Relaxed structures from a DFT study of a Si dangling bond (backed by two Ge and one O) near the interface of HfO2/SiO2 on Si0.75Ge0.25(001) strained to Si

They can include metastable forms and reference structures, such as a clean host or a free molecule. Learned potentials proposed many of the starting structures, and made any amorphous part.

A reaction's end (Ge22H5Hf33O131Si100, net moment 1 μB), relaxed in HSE06:
291
Lattice="10.8885 0 0 0 10.8885 0 1.0626 -0.3853 38.1647" pbc="T T T"
O 2.829 2.75 0.111
Si 4.034 3.843 0.239
O 8.295 8.125 0.16
Si 9.465 9.251 0.218
Si 1.574 1.744 0.341
Si 1.96 7.029 0.313
Si 4.043 9.378 0.301
Si 7.191 6.97 0.414
Si 7.488 1.791 0.513
Si 9.118 3.557 0.514
Si 0.221 8.118 1.523
Si 8.503 0.035 1.646
Ge 2.795 0.058 1.563
Si 5.66 2.76 1.627
Si 3.05 5.487 1.648
Ge 5.574 8.163 1.646
Ge 10.934 2.743 1.782
Ge 8.28 5.377 1.752
Si 4.281 1.362 2.952
Ge 1.539 4.198 3.009
Si 9.787 6.773 2.98
Si 1.496 9.499 2.986
Ge 7.003 9.607 2.979
Si 4.31 6.784 3.123
Si 9.748 1.276 3.188
Si 6.894 4.077 3.151
Si 5.595 0.029 4.383
Ge 2.913 2.721 4.366
Si 8.329 2.7 4.434
Si 0.183 5.493 4.446
Ge 8.381 8.146 4.357
Si 2.896 8.187 4.378
Si 5.63 5.457 4.527
Si 0.24 10.828 4.482
Si 1.57 1.353 5.811
Si 6.958 1.356 5.758
Si 4.238 4.091 5.793
Si 9.716 4.082 5.786
Si 1.548 6.842 5.76
Si 7.021 6.817 5.832
Si 4.268 9.536 5.775
Si 9.721 9.506 5.782
Ge 8.338 -0.007 7.141
Ge 5.594 2.705 7.149
Si 2.95 0.031 7.169
Si 11.08 2.72 7.163
Ge 2.887 5.471 7.166
Si 8.393 5.461 7.174
Ge 11.051 8.136 7.175
Si 5.639 8.183 7.17
Si 9.72 1.359 8.528
Ge 6.982 4.109 8.543
Si 4.3 6.809 8.546
Ge 1.553 9.557 8.544
Si 4.275 1.358 8.591
Si 1.524 4.093 8.55
Si 9.706 6.786 8.602
Si 6.99 9.524 8.564
Si 5.674 0.017 9.934
Si 11.019 -0.008 9.909
Si 2.931 2.784 9.899
Si 11.079 5.435 9.95
Si 5.614 5.459 9.943
Si 8.344 8.173 9.941
Ge 8.342 2.688 9.95
Ge 2.947 8.165 9.956
Si 1.535 1.386 11.126
Si 9.686 4.104 11.284
Si 1.545 6.795 11.325
Si 6.966 6.82 11.282
Si 9.679 9.533 11.348
Si 4.359 9.551 11.288
Si 6.983 1.331 11.396
Si 4.292 4.104 11.354
Ge 2.942 0.099 12.502
Ge 11.039 2.646 12.542
Si 2.965 5.528 12.698
Ge 8.315 5.467 12.686
Ge 5.669 8.179 12.747
Si 11.079 8.17 12.674
Si 8.321 -0.037 12.793
Si 5.642 2.721 12.756
Ge 1.55 4.064 13.874
Si 1.63 9.583 13.866
Si 4.271 1.321 14.07
Si 9.75 1.305 14.061
Si 9.725 6.841 14.069
Si 6.965 4.093 14.15
Si 4.224 6.9 14.186
Ge 7.022 9.509 14.345
Si 2.624 2.493 15.225
Si 10.896 5.199 15.217
Si 0.532 0.165 15.288
Si 8.689 2.956 15.309
Si 3.244 8.761 15.341
Si 5.83 5.746 15.447
Si 5.039 10.405 15.386
Si 8.241 7.821 15.626
O 1.551 1.367 15.718
O 9.792 4.091 15.768
O 7.052 6.739 15.874
H 0.766 5.803 16.33
O 8.155 2.191 16.649
O 3.044 3.29 16.572
O 11.183 10.239 16.695
H 5.276 -0.055 16.794
O 2.467 8.648 16.812
O 5.119 5.39 16.868
O 8.89 8.057 17.119
Si 1.27 9.361 17.669
Si 2.58 3.373 18.117
O 6.465 3.532 18.055
Si 7.854 2.708 18.152
O 1.062 3.977 18.232
O 10.038 5.907 18.165
Si 5.309 4.637 18.276
Si 9.785 7.494 18.359
O 11.214 8.248 18.364
O 9.219 3.468 18.627
O 2.661 1.898 18.74
O 3.819 4.207 18.779
Si 10.496 4.483 18.807
O 1.954 10.262 18.824
O 7.465 1.488 19.111
O 5.939 5.558 19.449
Si 2.052 0.749 19.677
O 9.015 7.742 19.79
O 11.438 1.253 20.046
O 6.66 10.069 20.129
Si 7.525 0.54 20.404
O 10.706 4.709 20.378
O 9.116 0.248 20.609
O 2.916 0.571 21.022
Si 6.375 5.181 20.966
Si 10.38 1.021 21.218
O 7.814 4.525 21.245
Si 9.192 7.98 21.387
Hf 5.993 8.791 21.455
O 5.269 4.159 21.598
O 6.371 6.654 21.663
O 7.059 1.208 21.789
O 3.24 5.757 21.831
O 10.354 8.937 21.773
Hf 9.702 4.454 21.993
O 4.15 8.224 22.038
O 10.025 2.405 22.059
O 9.308 6.566 22.231
O 7.846 8.552 22.201
O 2.844 3.145 22.332
O 1.554 7.705 22.309
Si 3.878 4.367 22.358
O 11.036 0.272 22.497
Si 3.013 7.187 22.532
O 5.41 10.254 22.733
Hf 3.128 1.033 22.934
O 11.269 4.799 23.312
Hf 0.695 9.231 23.291
O 2.59 9.956 23.442
Hf 7.571 6.632 23.49
Hf 6.573 0.847 23.681
O 4.883 1.933 23.729
O 1.579 1.816 23.882
O 3.833 4.598 24.012
O 6.465 5.006 23.99
Hf 10.43 1.541 24.114
O 8.847 4.86 24.108
O 8.399 1.981 24.162
O 3.346 7.208 24.202
O 5.875 7.603 24.209
Hf 1.835 3.827 24.34
Hf 4.441 9.191 24.285
O 11.454 7.823 24.819
Hf 10.417 6.027 24.895
O 10.632 10.607 24.893
O 8.719 7.431 24.951
O 6.219 10.153 25.047
O 3.71 0.326 25.223
Hf 7.489 3.604 25.18
Hf 5.037 5.913 25.155
O 10.999 3.06 25.422
O 1.371 5.48 25.615
O 6.566 1.676 25.683
Hf 4.529 2.186 25.862
O 2.707 3.003 26.055
O 5.575 4.002 26.095
Hf 2.153 7.312 26.167
O 3.703 8.771 26.178
O 6.692 6.263 26.501
O 3.753 6.024 26.67
O 8.604 9.752 26.689
O 9.782 5.99 26.772
Hf 6.824 -0.253 26.911
Hf 10.524 10.422 26.947
O 1.455 0.767 27.02
Hf 8.299 7.569 26.954
O 1.278 9.117 27.026
O 7.975 3.75 27.076
Hf 3.02 10.465 27.069
O 9.921 1.449 27.197
Hf 0.937 2.706 27.329
O 4.681 0.902 27.505
O 6.476 8.83 27.722
Hf 6.508 4.92 28.076
O 1.942 6.896 28.215
O 9.976 7.921 28.187
O 7.251 1.132 28.339
O 10.378 3.908 28.363
Hf 8.864 2.493 28.53
O 2.236 3.789 28.484
O 4.904 3.689 28.648
Hf 3.384 5.469 28.657
O 8.03 6.162 28.72
Hf 9.966 5.854 28.918
O 5.219 6.413 29.023
O 2.8 9.681 29.022
O 10.623 10.322 29.021
Hf 0.841 8.503 29.126
Hf 5.581 1.863 29.365
O 0.916 1.87 29.505
O 7.296 3.453 29.575
Hf 5.767 8.362 29.57
O 5.388 10.499 29.814
O 3.712 1.502 30.06
O 11.102 6.93 30.267
O 9.264 1.853 30.421
Hf 2.349 2.978 30.37
O 2.886 5.12 30.535
O 7.444 8.313 30.456
Hf 10.89 0.487 30.726
Hf 3.581 10.359 30.692
O 9.544 4.646 30.924
O 0.944 9.376 31.018
O 4.465 8.524 31.13
O 5.862 2.441 31.41
Hf 7.937 3.207 31.554
O 1.905 0.898 31.755
O 1.073 3.7 31.828
Si 7.788 8.385 32.029
Si 10.595 4.506 32.134
O 3.538 3.411 32.203
O 7.047 4.845 32.26
O 9.252 7.853 32.277
Hf 11.245 7.879 32.302
O 9.898 0.075 32.443
O 2.424 7.238 32.459
O 7.491 9.896 32.54
Hf 2.545 5.227 32.617
Si 4.822 2.577 32.663
O 7.833 1.675 32.799
O 11.255 5.823 32.776
O 6.616 7.508 32.786
O 3.094 9.838 32.822
O 4.21 1.106 33.022
Si 8.436 0.222 33.091
Si 2.692 0.478 33.136
O 4.747 6.001 33.144
O 9.784 3.588 33.24
Si 6.395 5.924 33.228
Hf 4.11 8.024 33.224
O 5.417 3.273 34.014
O 11.18 8.699 34.113
H 6.273 9.676 34.321
O 1.887 0.788 34.464
O 2.423 5.159 34.583
O 5.408 9.305 34.552
O 8.222 0.036 34.719
O 7.176 5.839 34.659
Si 9.98 3.427 34.894
O 3.344 7.583 35.023
O 11.498 2.883 35.26
O 8.798 2.474 35.413
O 9.606 4.891 35.449
O 9.229 7.456 35.408
O 3.476 2.504 35.508
Si 5.097 2.765 35.539
Si 10.737 8.103 35.531
H 5.302 9.305 35.512
Si 1.939 1.946 35.601
Si 8.466 6.046 35.625
Si 2.39 6.402 35.607
Si 7.802 1.233 35.725
O 6.188 1.541 35.678
O 11.765 6.914 35.892
O 5.43 3.75 36.799
O 10.805 9.168 36.79
O 1.847 1.242 37.057
O 2.799 5.84 37.085
O 7.845 5.976 37.124
O 8.114 0.767 37.228
H 10.67 3.603 37.359
O 3.977 7.897 38.027

A reaction's end (Ge22H5Hf33O131Si100, net moment 1 μB), relaxed in HSE06:
291
Lattice="10.8885 0 0 0 10.8885 0 1.0626 -0.3853 38.1647" pbc="T T T"
Si 4.01 9.334 0.134
O 2.824 2.747 0.156
Si 4.034 3.837 0.222
O 8.302 8.112 0.212
Si 9.467 9.242 0.218
Si 1.575 1.729 0.315
Si 1.923 6.978 0.291
Si 7.188 6.96 0.398
Si 7.497 1.787 0.478
Si 9.125 3.555 0.494
Ge 2.819 0.007 1.507
Si 0.218 8.101 1.529
Si 8.495 0.033 1.643
Si 5.665 2.746 1.611
Si 3.045 5.473 1.649
Ge 5.538 8.179 1.591
Ge 10.929 2.728 1.786
Ge 8.28 5.36 1.763
Si 4.273 1.335 2.907
Ge 6.979 9.591 2.94
Ge 1.538 4.182 2.995
Si 9.781 6.764 2.97
Si 1.508 9.496 2.961
Si 6.886 4.059 3.145
Si 4.31 6.796 3.092
Si 9.739 1.266 3.186
Si 5.586 0.018 4.375
Ge 2.915 2.698 4.359
Si 8.322 2.69 4.439
Si 0.172 5.474 4.45
Ge 8.366 8.14 4.353
Si 2.89 8.179 4.371
Si 5.622 5.458 4.508
Si 0.244 10.816 4.468
Si 6.95 1.34 5.75
Si 1.544 6.828 5.747
Si 1.566 1.34 5.804
Si 4.237 4.083 5.773
Si 9.708 4.068 5.787
Si 7.013 6.806 5.823
Si 4.262 9.525 5.766
Si 9.719 9.498 5.764
Ge 8.335 -0.021 7.14
Ge 5.589 2.698 7.147
Si 2.945 0.02 7.169
Si 11.078 2.708 7.164
Ge 2.882 5.455 7.163
Si 8.385 5.452 7.175
Ge 11.044 8.124 7.171
Si 5.634 8.174 7.168
Si 9.715 1.349 8.523
Si 1.52 4.081 8.549
Ge 6.977 4.099 8.54
Si 4.295 6.797 8.54
Ge 1.547 9.545 8.538
Si 4.269 1.35 8.586
Si 9.7 6.776 8.599
Si 6.987 9.512 8.562
Si 5.671 0.009 9.933
Si 11.014 -0.019 9.912
Si 2.926 2.774 9.903
Si 5.609 5.449 9.946
Si 8.339 8.163 9.945
Ge 8.338 2.678 9.955
Si 11.074 5.426 9.951
Ge 2.942 8.154 9.957
Si 1.53 1.375 11.126
Si 9.682 4.095 11.285
Si 1.54 6.786 11.325
Si 6.963 6.809 11.284
Si 4.356 9.541 11.284
Si 9.674 9.524 11.35
Si 6.978 1.321 11.398
Si 4.287 4.095 11.357
Ge 2.938 0.088 12.507
Ge 11.036 2.636 12.549
Si 2.961 5.521 12.702
Ge 8.309 5.455 12.697
Si 11.075 8.16 12.677
Si 8.316 -0.046 12.796
Si 5.639 2.714 12.762
Ge 5.666 8.172 12.752
Ge 1.546 4.058 13.876
Si 1.625 9.574 13.868
Si 4.266 1.314 14.073
Si 9.744 1.295 14.065
Si 9.722 6.833 14.071
Si 6.959 4.082 14.161
Si 4.219 6.895 14.188
Ge 7.019 9.501 14.348
Si 2.621 2.49 15.233
Si 10.894 5.193 15.224
Si 0.527 0.156 15.294
Si 8.683 2.943 15.323
Si 3.239 8.757 15.349
Si 5.037 10.401 15.39
Si 5.822 5.741 15.457
Si 8.243 7.814 15.635
O 1.545 1.361 15.705
O 9.788 4.082 15.758
O 7.052 6.732 15.862
H 0.768 5.798 16.331
O 3.036 3.288 16.574
O 8.159 2.175 16.659
O 11.183 10.232 16.695
H 5.279 -0.059 16.795
O 2.465 8.649 16.814
O 5.107 5.401 16.873
O 8.893 8.052 17.117
Si 1.269 9.361 17.683
O 6.469 3.543 18.018
Si 2.576 3.371 18.127
Si 7.85 2.709 18.163
O 1.06 3.979 18.228
O 10.037 5.904 18.156
Si 5.312 4.64 18.282
Si 9.784 7.489 18.37
O 11.214 8.241 18.359
O 9.219 3.469 18.618
O 2.657 1.892 18.736
O 3.821 4.202 18.776
Si 10.494 4.484 18.818
O 1.954 10.266 18.825
O 7.439 1.505 19.125
O 5.948 5.556 19.447
Si 2.053 0.751 19.694
O 9.012 7.746 19.788
O 11.439 1.256 20.051
O 6.654 10.077 20.137
Si 7.518 0.547 20.419
O 10.707 4.717 20.381
O 9.115 0.267 20.591
O 2.922 0.575 21.029
Si 6.385 5.193 20.973
Si 10.375 1.031 21.224
O 7.823 4.527 21.232
Si 9.196 7.992 21.39
Hf 5.99 8.806 21.481
O 5.273 4.175 21.596
O 6.389 6.669 21.655
O 7.064 1.208 21.806
O 3.239 5.765 21.828
O 10.368 8.946 21.75
Hf 9.704 4.464 22.01
O 4.142 8.229 21.984
O 10.025 2.418 22.055
O 9.31 6.577 22.224
O 7.859 8.572 22.206
O 2.86 3.149 22.331
O 1.554 7.712 22.307
Si 3.882 4.38 22.361
O 11.02 0.278 22.501
Si 3.017 7.202 22.521
O 5.398 10.272 22.751
Hf 3.143 1.041 22.951
O 11.276 4.807 23.31
Hf 0.696 9.239 23.29
O 2.591 9.961 23.44
Hf 7.581 6.655 23.499
Hf 6.579 0.853 23.707
O 4.894 1.948 23.742
O 1.583 1.822 23.875
O 3.836 4.618 24.01
O 6.472 5.028 23.979
Hf 10.435 1.55 24.129
O 8.854 4.873 24.102
O 8.405 1.993 24.163
O 3.357 7.235 24.19
O 5.878 7.63 24.189
Hf 1.842 3.836 24.345
Hf 4.435 9.214 24.31
O 11.459 7.833 24.817
Hf 10.424 6.036 24.905
O 10.641 10.616 24.895
O 8.73 7.446 24.953
Hf 5.044 5.932 25.15
O 6.219 10.163 25.069
O 3.712 0.334 25.221
Hf 7.488 3.617 25.179
O 11.011 3.073 25.423
O 1.383 5.493 25.611
O 6.575 1.69 25.691
Hf 4.539 2.195 25.879
O 2.716 3.013 26.053
O 5.577 4.017 26.081
Hf 2.155 7.325 26.173
O 3.71 8.782 26.194
O 6.699 6.273 26.486
O 3.758 6.043 26.662
O 8.609 9.77 26.688
O 9.799 6.005 26.776
Hf 6.821 -0.257 26.942
O 1.464 0.78 27.017
Hf 8.303 7.585 26.964
O 1.281 9.129 27.029
Hf 10.526 10.438 26.954
O 7.983 3.765 27.066
Hf 3.019 10.473 27.09
O 9.931 1.468 27.192
Hf 0.947 2.719 27.344
O 4.692 0.897 27.506
O 6.515 8.816 27.744
Hf 6.514 4.93 28.07
O 1.942 6.908 28.213
O 9.975 7.937 28.195
O 7.265 1.146 28.342
O 10.387 3.926 28.363
Hf 8.873 2.51 28.531
O 2.254 3.8 28.483
O 4.917 3.682 28.629
Hf 3.385 5.484 28.651
O 8.035 6.173 28.706
Hf 9.972 5.869 28.931
O 5.226 6.407 29.015
O 2.798 9.694 29.035
O 10.627 10.342 29.016
Hf 0.839 8.523 29.136
Hf 5.596 1.875 29.372
O 0.932 1.891 29.493
O 7.307 3.477 29.569
Hf 5.786 8.343 29.602
O 5.414 10.491 29.797
O 3.733 1.51 30.066
O 11.105 6.95 30.274
O 9.274 1.883 30.418
Hf 2.365 2.992 30.38
O 2.893 5.147 30.526
O 7.437 8.218 30.514
Hf 10.907 0.51 30.731
Hf 3.619 10.354 30.701
O 9.557 4.671 30.924
O 0.922 9.4 31.019
O 4.491 8.529 31.147
O 5.88 2.461 31.406
Hf 7.949 3.24 31.556
O 1.91 0.933 31.749
O 1.089 3.729 31.817
Si 10.615 4.531 32.131
Si 7.794 8.404 32.081
O 3.562 3.449 32.185
O 7.058 4.891 32.253
O 9.257 7.865 32.339
Hf 11.264 7.901 32.318
O 9.937 0.139 32.45
O 7.546 9.955 32.437
O 2.415 7.285 32.493
Hf 2.58 5.297 32.608
Si 4.829 2.596 32.651
O 7.853 1.715 32.805
O 11.262 5.847 32.781
O 3.084 9.854 32.792
O 6.615 7.563 32.888
O 4.21 1.133 33.013
Si 8.455 0.251 33.072
Si 2.702 0.49 33.122
O 9.801 3.607 33.236
O 4.756 6.02 33.159
Si 6.4 5.951 33.241
Hf 4.183 8.09 33.318
O 5.421 3.287 34.009
O 11.196 8.716 34.14
O 1.897 0.798 34.456
H 5.105 9.32 34.473
O 2.39 5.107 34.576
O 8.302 0.056 34.697
O 7.19 5.812 34.671
Si 9.99 3.431 34.882
O 3.348 7.509 35.054
O 11.503 2.884 35.273
O 8.809 2.494 35.429
O 9.236 7.455 35.44
O 3.494 2.495 35.531
Si 5.116 2.759 35.522
O 9.633 4.894 35.458
Si 10.746 8.095 35.534
Si 1.95 1.954 35.582
Si 8.483 6.038 35.614
Si 2.37 6.348 35.598
Si 7.825 1.221 35.693
O 6.224 1.568 35.679
O 11.762 6.901 35.917
H 5.426 9.369 36.036
O 5.423 3.748 36.802
O 10.812 9.157 36.809
O 5.745 9.515 36.963
O 1.842 1.253 37.052
O 2.748 5.761 37.094
O 7.867 5.948 37.127
O 8.154 0.765 37.208
H 10.705 3.633 37.363
O 3.933 7.84 38.02
